Relaxed structures: amorphous Ge16In12Se72

A learned potential made each cell by melting and quenching, and DFT then relaxed it at 0 K.

A cell of the glass, with its volume free (Ge16In12Se72), relaxed in r2SCAN+rVV10:
100
Lattice="14.4182 0 0 0 14.4182 0 0 0 14.4182" pbc="T T T"
Se 8.045 4.852 0.093
In 11.82 1.313 0.243
Ge 7.562 10.421 0.151
Se 8.262 14.404 0.247
Se 12.18 9.23 0.272
Se 3.646 3.533 0.397
Ge 13.69 4.374 0.4
Ge 14.096 10.485 0.685
Se 11.514 5.245 0.928
Se 0.785 6.013 1.091
Se 6.167 0.284 1.395
Se 13.909 2.249 1.409
Se 9.216 11.68 1.377
Se 9.501 1.554 1.513
In 5.979 3.917 1.473
Se 6.011 9.571 1.721
In 13.052 7.302 1.821
Se 3.231 12.046 1.967
Se 5.398 6.18 2.646
Se 2.658 8.295 2.838
Se 6.623 1.88 2.998
Se 9.559 10.071 3.063
Se 14.154 10.828 3.055
Se 0.581 13.997 3.206
Se 9.415 6.762 3.31
Ge 2.112 10.522 3.397
Se 10.85 3.212 3.464
Se 1.96 1.403 3.611
Ge 7.25 10.163 3.671
Ge 7.182 6.558 4.139
Se 11.269 13.751 4.13
In 4.416 12.552 4.203
Se 12.672 8.019 4.303
Se 6.974 12.386 4.426
Ge 9.748 4.891 4.735
Se 0.33 4.856 4.838
In 1.658 7.08 4.877
Se 4.018 3.808 4.97
Ge 13.428 14.205 5.029
Se 3.626 0.578 5.149
Ge 10.835 1.464 5.13
Se 6.695 8.583 5.357
Se 7.527 4.613 5.491
Se 2.926 10.897 5.583
Se 4.13 6.09 5.67
Ge 13.042 6.174 5.729
Se 12.964 1.854 6.124
Se 8.785 1.483 6.228
Se 11.152 5.048 6.647
Se 14.368 12.746 6.624
Se 1.117 8.532 6.976
In 1.816 0.058 7.08
Ge 3.633 3.292 7.281
Se 11.2 9.714 7.575
Se 1.476 2.528 7.814
Se 13.83 7.147 7.802
Se 8.02 11.55 7.874
Se 5.436 1.939 7.951
Se 3.825 5.539 8.039
Se 11.313 13.646 8.38
Se 9.631 8.19 8.523
Ge 10.239 11.55 8.705
In 9.158 0.81 8.817
Se 8.981 3.427 8.958
Se 3.004 13.301 9.142
Se 7.16 13.33 9.149
Se 10.9 6.535 9.556
Se 0.059 11.196 9.657
In 4.201 1.073 10.025
Se 4.371 8.25 10.032
Se 7.055 5.972 10.668
Ge 1.145 13.07 10.757
Se 4.659 4.501 10.871
Se 14.085 0.455 10.956
Se 10.341 11.194 11.087
Se 2.649 2.914 11.214
Se 8.266 3.969 11.158
In 11.76 13.595 11.159
Se 13.671 9.789 11.335
Se 3.422 9.925 11.367
Se 9.501 0.584 11.646
Se 1.409 6.607 11.588
In 8.183 12.706 11.576
Ge 3.778 6.588 11.678
Se 11.21 7.111 11.812
Ge 1.35 8.926 12.1
Se 5.709 1.03 12.153
Se 11.791 2.768 12.315
Se 13.771 4.053 12.442
Se 2.718 12.851 12.612
In 10.269 4.938 12.913
Ge 3.762 1.91 13.159
Se 6.353 11.952 13.211
In 6.983 6.871 13.252
Se 8.732 8.783 13.361
Se 4.5 7.201 13.821
Se 14.127 12.58 13.926
Se 11.844 13.171 13.938
Se 2.25 0.261 13.985
Se 1.717 9.486 14.38

A cell of the glass, with its volume free (Ge16In12Se72), relaxed in r2SCAN+rVV10:
100
Lattice="14.4781 0 0 0 14.4781 0 0 0 14.4781" pbc="T T T"
Se 8.283 1.525 0
In 2.14 10.958 0.083
Se 2.559 1.026 0.303
Se 10.603 4.042 0.296
Se 13.6 3.001 0.456
Se 10.854 11.153 0.865
Se 13.018 0.781 0.999
Ge 11.424 6.115 1.05
Se 13.162 11.566 1.288
Se 4.257 7.091 1.499
Ge 4.739 9.35 2.178
Se 2.436 12.323 2.254
Se 13.428 6.084 2.357
In 7.299 1.59 2.488
Se 9.784 7.104 2.494
Se 7.211 4.264 2.648
Se 13.717 9.856 2.817
Se 4.859 1.023 3.129
Se 6.914 8.908 3.083
Se 8.23 10.785 3.329
Se 2.934 10.338 3.418
Se 8.971 0.037 3.682
Ge 9.171 5.159 3.694
Se 12.526 13.292 3.891
Se 10.823 3.478 4.021
Se 5.176 13.343 4.001
Se 0.086 3.187 4.08
Ge 12.807 4.778 4.248
Ge 13.223 11.174 4.751
Ge 7.299 13.551 5.006
Se 8.062 11.403 5.626
Se 8.457 6.193 5.728
Se 4.933 7.141 5.712
Se 1.33 8.301 5.734
Se 6.912 2.578 5.772
Se 12.461 0.072 5.901
Se 11.74 9.78 5.961
Se 1.866 0.616 6.182
Se 12.69 6.138 6.216
Se 0.58 11.599 6.203
Ge 0.685 2.641 6.288
Se 2.424 4.295 6.826
Ge 3.374 8.56 6.834
Ge 0.013 13.766 6.937
Se 4.18 10.803 7.044
Se 7.19 0.557 7.074
Ge 7.972 4.311 7.082
Se 9.697 0.111 7.253
In 0.687 6.363 7.298
Se 11.254 11.277 7.7
Se 9.978 3.39 7.871
Se 13.509 2.616 7.956
Ge 5.61 6.921 7.971
Se 7.241 8.533 8.567
Ge 5.838 10.427 8.732
Se 7.342 12.25 8.749
Se 6.446 4.891 8.801
In 12.004 5.051 8.751
Se 3.018 3.459 8.936
Se 3.498 7.464 8.976
Se 14.245 13.754 9.261
In 13.313 11.282 9.354
Se 0.887 9.699 9.464
Se 10.085 14.361 9.528
Se 10.262 6.777 9.732
Se 14.378 6.079 9.754
Se 3.482 13.979 9.757
In 0.592 3.504 9.942
Se 9.795 10.323 10.074
In 2.493 11.529 10.218
In 9.737 2.385 10.394
Se 11.491 8.74 10.552
In 5.846 13.247 10.676
Se 6.825 1.334 10.758
Se 4.89 10.541 10.927
Se 12.123 3.499 11.061
Se 0.671 1.54 11.668
Se 8.397 4.282 11.664
Se 12.788 10.857 12.004
Se 3.915 4.013 12.137
In 10.694 5.48 12.185
Se 8.766 10.52 12.255
Se 6.223 7.202 12.432
In 2.887 14.464 12.371
Se 2.401 8.144 12.538
Se 1.376 12.338 12.524
Se 10.594 13.949 12.74
Ge 10.761 11.555 12.992
Ge 6.416 1.294 13.055
Se 2.044 4.72 13.335
Se 5.407 13.648 13.351
Se 12.844 14.067 13.496
Se 11.82 7.385 13.606
Ge 1.13 2.544 13.784
Ge 4.436 7.972 13.772
Se 5.33 3.291 13.923
Se 7.805 7.037 14.158
In 7.978 4.411 14.377
Se 1.031 8.644 14.377
Se 4.856 10.325 14.452

A cell of the glass, with its volume free (Ge16In12Se72), relaxed in r2SCAN+rVV10:
100
Lattice="14.2189 0 0 0 14.2189 0 0 0 14.2189" pbc="T T T"
Se 3.706 1.493 0.106
Se 0.154 2.762 0.242
Se 12.184 3.652 0.314
In 0.7 9.184 0.643
Se 4.926 11.027 0.738
Se 12.943 0.171 0.987
Se 8.103 4.253 1.241
Se 7.147 0.224 1.287
Se 11.399 12.627 1.283
Se 0.104 6.562 1.509
In 9.727 8.633 1.474
Se 5.74 4.229 1.567
Se 7.102 7.887 1.8
Ge 4.861 0.311 1.878
Se 3.686 12.473 2.131
Se 2.574 3.989 2.546
Ge 0.829 2.416 2.593
In 12.556 4.916 2.629
Se 3.327 7.322 2.849
In 6.272 10.258 2.782
Se 0.895 10.479 2.94
In 12.525 11.187 3.107
Se 1.423 0.15 3.266
Se 8.337 11.788 3.33
Ge 8.966 3.964 3.442
Se 11.455 8.847 3.372
Se 10.413 5.776 3.815
Se 5.034 1.542 3.903
Se 9.903 1.813 3.995
Se 13.272 2.806 4.007
Se 7.13 6.885 3.984
In 1.605 8.434 4.499
Ge 4.894 7.503 4.576
Ge 2.991 0.842 4.898
Se 7.213 3.985 5.093
In 2.602 4.594 5.058
Se 0.276 6.021 5.089
Se 5.014 9.817 5.052
Se 8.886 10.383 5.125
Se 12.115 12.583 5.247
Ge 8.365 2.014 5.766
Se 7.132 14.142 5.763
Se 12.317 8.615 6.188
Se 4.178 6.185 6.4
Se 3.502 13.217 6.404
Se 2.265 2.408 6.479
Se 7.258 10.988 6.705
Se 9.504 7.652 6.826
Ge 12.768 10.987 6.807
Se 0.941 11.258 6.805
Se 1.949 9.156 6.967
Se 11.607 4.298 7.229
Ge 13.647 5.52 7.267
Se 7.435 6.608 7.354
Se 8.398 13.006 7.368
Se 4.619 0.574 7.755
Se 9.211 2.268 7.958
Se 12.572 0.554 8.311
Se 13.209 7.698 8.326
Se 0.633 4.12 8.749
Se 11.56 11.549 8.705
Ge 12.769 2.895 8.828
In 7.96 4.377 8.846
In 10.648 7.28 9.111
Se 4.676 11.254 9.116
Se 6.586 7.879 9.219
Se 5.427 4.068 9.274
Se 5.737 13.365 9.269
Se 3.024 6.983 10.033
Se 1.32 13.387 10.052
Se 9.069 0.249 10.324
Ge 5.22 6.173 10.259
Ge 11.493 0.511 10.434
Se 0.765 9.681 10.417
Se 9.629 5.371 10.608
Se 10.128 9.224 10.75
In 12.548 10.385 10.996
Se 11.984 2.751 11.084
Se 4.22 10.746 11.335
Ge 1.899 11.47 11.369
Se 14.141 6.032 11.615
Se 1.067 0.854 11.675
Se 12.013 12.937 12.004
Ge 2.169 6.535 12.235
In 8.742 7.436 12.185
Se 6.97 2.826 12.342
Se 8.478 13.41 12.371
Se 6.017 6.327 12.53
Se 4.5 14.148 12.754
Se 2.952 4.298 12.924
Ge 6.753 0.619 13.194
Ge 13.996 13.727 13.176
Se 7.273 9.371 13.278
Ge 5.283 4.164 13.434
Se 2.855 8.34 13.635
Se 1.399 12.007 13.643
In 12.746 6.821 13.653
Se 12.628 9.519 13.667
Se 9.157 10.563 14.024
Se 10.203 6.449 14.184

A cell of the glass, with its volume free (Ge16In12Se72), relaxed in r2SCAN+rVV10:
100
Lattice="14.3916 0 0 0 14.3916 0 0 0 14.3916" pbc="T T T"
Se 10.387 9.148 0.13
Se 0.928 12.966 0.071
Ge 13.666 11.25 0.297
Se 13.578 4.731 0.542
Se 2.952 5.097 0.513
In 6.117 6.093 0.463
Se 12.258 6.695 0.531
Ge 7.33 13.123 0.455
Se 5.1 13.991 0.537
Se 6.368 3.474 0.697
In 9.923 5.555 0.949
In 2.323 8.877 0.88
Se 11.6 12.256 1.046
Se 8.894 0.332 1.122
Ge 14.049 0.317 1.077
Ge 5.999 9.746 1.177
Se 3.922 10.784 1.476
Se 14.265 9.574 1.803
Se 1.114 2.038 1.86
Se 10.698 3.214 1.922
Se 7.677 11.267 1.877
Se 2.562 6.663 2.227
Se 6.587 7.794 2.35
Se 5.61 2.683 2.731
Se 12.546 13.746 2.656
Se 9.451 6.432 3.372
Se 2.909 13.506 3.73
Ge 10.95 4.659 3.775
Se 1.369 11.769 3.913
Ge 1.594 1.079 4.011
Se 7.593 2.951 3.98
Se 13.249 5.166 4.018
Se 3.04 4.413 4.237
Se 9.593 12.821 4.524
Se 6.776 10.083 4.889
Se 1.154 7.689 4.96
Se 13.87 0.91 5.072
Se 3.202 2.313 5.284
Se 6.092 13.837 5.481
Ge 7.604 1.227 5.679
Se 9.856 0.354 5.817
Ge 7.7 12.046 5.753
Se 10.549 3.622 5.927
In 13.401 3.419 6.017
Ge 2.057 5.709 6.01
Se 11.933 7.418 6.378
In 1.743 11.526 6.48
Se 7.563 6.592 6.564
Se 13.364 12.053 6.749
Se 10.873 9.492 6.851
Se 0.736 8.712 7.055
Se 3.943 6.604 7.218
Se 6.963 2.854 7.314
In 10.037 5.891 7.255
In 7.185 9.233 7.313
Se 2.415 14.024 7.4
Se 4.015 10.599 7.469
Se 0.807 4.542 7.591
Ge 2.95 8.601 7.999
Se 8.321 11.512 7.952
In 14.255 14.253 7.989
Se 12.519 1.823 8.248
Se 12.238 10.666 8.339
Ge 7.156 6.233 8.931
Se 6.222 14.171 9.381
Ge 7.22 1.913 9.458
Se 5.3 4.819 9.579
Se 6.406 8.363 9.636
Se 9.257 5.444 9.699
Se 13.24 7.463 9.835
Se 9.675 13.775 9.782
In 2.78 13.842 10.036
Se 9.644 1.819 10.083
Se 13.317 3.124 10.05
Se 2.634 8.825 10.327
Se 0.208 13.403 10.506
Se 3.078 1.973 10.57
Se 9.844 9.475 10.836
Ge 0.967 7.268 10.911
Se 6.52 3.491 11.091
Se 11.303 13.099 11.249
Se 1.444 4.955 11.362
Se 4.083 12.042 11.37
Ge 5.874 13.518 11.648
In 14.201 1.295 11.71
Se 12.234 6.806 11.904
Se 9.206 2.019 12.366
Ge 11.542 9.077 12.444
Se 13.345 10.662 12.377
Se 7.718 12.327 12.609
Se 2.099 1.98 12.725
In 8.523 8.399 12.789
Se 5.451 1.001 13.091
Se 6.046 9.416 13.11
Se 4.611 7.504 13.238
Se 8.314 5.813 13.267
Se 0.697 7.938 13.264
In 10.459 14.243 13.454
Ge 0.996 5.573 13.613
Se 12.658 1.441 13.873

A cell of the glass, with its volume free (Ge16In12Se72), relaxed in r2SCAN+rVV10:
100
Lattice="14.3333 0 0 0 14.3333 0 0 0 14.3333" pbc="T T T"
Ge 11.098 13.652 0.133
Se 10.034 3.754 0.275
Ge 5.329 14.3 0.614
Se 7.717 6.28 0.733
Ge 7.592 8.665 0.904
Se 5.473 9.741 1.079
Se 11.712 7.038 1.184
Se 9.696 0.872 1.276
Se 2.033 2.258 1.427
Se 3.859 12.757 1.55
Se 1.065 10.899 1.601
Se 10.972 11.867 1.745
Se 6.25 1.732 1.897
Ge 9.604 6.624 2.215
Se 0.895 5.592 2.466
Se 0.992 8.85 2.578
Ge 9.574 13.453 2.841
In 2.456 0.189 2.87
Se 12.754 2.748 2.912
Se 8.871 8.829 2.889
Se 4.499 4.421 2.95
Ge 0.732 3.305 3.073
Se 4.943 6.666 3.124
Se 7.35 12.727 3.451
Se 0.126 13.61 3.545
Se 9.376 4.999 3.859
Se 2.915 7.676 3.937
Ge 6.342 0.527 3.953
Se 13.873 6.447 4.21
In 11.864 4.843 4.593
Se 3.665 11.349 4.843
Se 4.147 0.561 4.889
Se 4.54 9.232 4.865
Se 10.42 14.327 4.883
In 12.965 1.094 5.029
Se 12.658 10.656 5.124
Se 1.258 2.848 5.343
In 3.775 3.721 5.388
Se 7.636 1.913 5.467
In 0.245 12.265 5.786
Se 8.997 10.699 6.348
Se 11.395 7.067 6.373
Se 11.753 3.046 6.595
In 11.101 12.344 6.689
Se 6.003 2.97 6.848
Se 1.391 8.608 6.827
Se 2.453 11.48 6.884
Se 1.196 6.132 7.091
In 13.047 8.942 7.147
Se 6.275 12.881 7.098
Se 3.55 5.694 7.187
Se 13.322 13.996 7.293
Se 6.823 6.867 7.434
In 5.008 0.681 7.855
Se 13.289 3.768 8.233
Se 6.103 8.977 8.178
Se 9.844 0.041 8.379
Se 2.454 0.767 8.416
Ge 8.314 9.863 8.407
In 11.597 5.757 8.667
Se 11.727 10.798 8.83
Ge 7.759 13.317 8.858
Se 9.318 4.458 8.956
Ge 8.085 6.395 9.407
Ge 0.973 6.816 9.47
Se 9.592 8.259 9.63
Se 2.759 8.375 9.582
Se 13.177 7.749 9.704
Se 2.607 13.326 9.944
Se 6.614 0.719 10.107
Se 8.179 11.45 10.203
Se 13.226 12.091 10.19
Se 4.42 3.603 10.359
In 11.203 14.063 10.629
Se 0.97 5.136 11.108
Se 11.444 2.206 11.307
Se 6.856 6.34 11.384
Se 0.972 1.839 11.539
In 5.023 13.549 11.533
Ge 3.303 5.339 11.572
Se 3.666 7.66 11.666
Se 4.716 10.996 11.73
Se 1.037 13.817 11.792
Se 11.026 6.002 11.859
Se 12.848 10.911 12.284
Se 0.351 9.48 12.509
Se 10.149 12.687 12.533
Ge 5.155 3.056 12.558
In 8.686 4.952 12.609
Ge 13.237 2.053 12.786
Se 7.353 2.617 12.994
Se 3.922 0.993 13.227
Se 8.296 9.661 13.199
Ge 6.285 10.881 13.497
Se 1.94 10.708 13.733
Se 7.047 13.185 13.714
Se 3.966 4.739 13.763
Se 13.8 4.039 13.976
Ge 11.701 5.202 13.966
Se 13.362 0.116 14.226

A cell of the glass, with its volume free (Ge16In12Se72), relaxed in r2SCAN+rVV10:
100
Lattice="14.452 0 0 0 14.452 0 0 0 14.452" pbc="T T T"
Se 2.214 1.198 0.074
Se 11.376 12.196 0.13
Se 10.424 4.292 0.544
Se 1.525 7.884 0.715
Ge 8.297 8.785 0.897
Ge 10.384 6.511 1.465
In 13.709 4.833 1.564
Se 4.057 12.853 1.734
Se 6.479 1.674 1.837
Se 8.643 10.913 1.83
Se 7.749 14.245 1.797
Se 1.926 5.848 1.882
Se 0.42 11.248 1.96
Se 0.214 13.559 2.35
Se 13.52 2.4 2.449
Se 8.218 6.924 2.387
In 6.313 11.779 2.589
Se 4.898 9.361 2.823
Se 3.058 2.956 2.95
Se 12.254 6.548 2.882
In 4.245 0.607 2.995
In 2.693 10.815 3.162
Se 6.926 3.25 3.935
Se 10.635 9.776 4.034
Ge 1.856 6.552 4.249
In 0.72 2.857 4.345
Se 1.118 8.754 4.398
Se 11.221 3.623 4.457
In 0.581 13.524 4.915
Se 4.152 6.33 4.981
Se 9.099 0.184 5.085
In 4.44 3.635 5.097
In 5.737 9.344 5.293
Se 6.999 11.757 5.251
Se 5.149 0.156 5.41
Se 0.358 5.23 5.411
Ge 7.138 1.394 5.485
Se 9.525 4.961 5.466
Se 2.78 12.088 5.475
Ge 8.862 10.228 5.581
Se 11.699 8.476 5.737
Ge 10.802 1.706 5.836
Se 12.403 14.423 6.024
Se 1.465 1.205 6.147
Se 7.876 8.171 6.173
Se 13.923 11.539 6.691
In 1.748 9.962 6.857
Ge 11.919 10.237 7.29
Se 9.933 11.488 7.321
Se 7.235 2.557 7.518
Se 3.536 3.228 7.476
Se 4.329 9.369 7.463
In 3.594 6.86 7.623
Ge 10.28 4.818 7.713
Se 10.76 2.469 8.12
Se 12.263 6.032 8.092
Se 1.058 7.504 8.149
In 13.52 1.115 8.163
Se 0.262 3.372 8.634
Se 4.744 14.015 8.642
Se 4.724 4.864 8.707
Se 8.337 5.498 8.905
Ge 6.627 0.917 9.14
Se 1.169 14.14 9.259
Se 12.6 9.611 9.442
Se 8.398 13.842 9.543
Se 2 10.896 9.61
In 13.947 11.914 9.572
Se 11.888 13.766 9.603
Se 7.05 10.003 9.668
Se 13.13 4.626 9.792
Ge 1.672 8.654 10.185
Se 9.217 9.218 10.238
Ge 9.043 6.883 10.724
Ge 7.087 12.196 10.687
Se 4.861 13.046 10.778
Se 6.328 2.507 10.932
Se 3.74 7.945 11.117
Se 2.622 2.73 11.289
Ge 1.271 0.759 11.361
Se 11.202 6.312 11.576
Se 9.924 2.661 11.658
Se 2.864 5.889 11.854
Se 0.029 8.466 11.876
Ge 12.49 14.117 11.88
Se 13.672 1.663 12.16
Se 13.843 12.143 12.398
Se 7.9 1.788 12.475
Se 7.731 5.884 12.498
Se 11.832 10.875 12.736
Ge 9.824 4.778 12.773
Se 7.821 12.155 12.953
Ge 1.031 6.72 13.136
Se 2.109 13.772 13.083
Se 3.865 2.277 13.279
Se 14.009 4.933 13.429
Se 10.655 14.123 13.42
Se 6.561 8.748 13.684
Se 5.923 10.998 13.734
Se 10.409 8.315 14.381
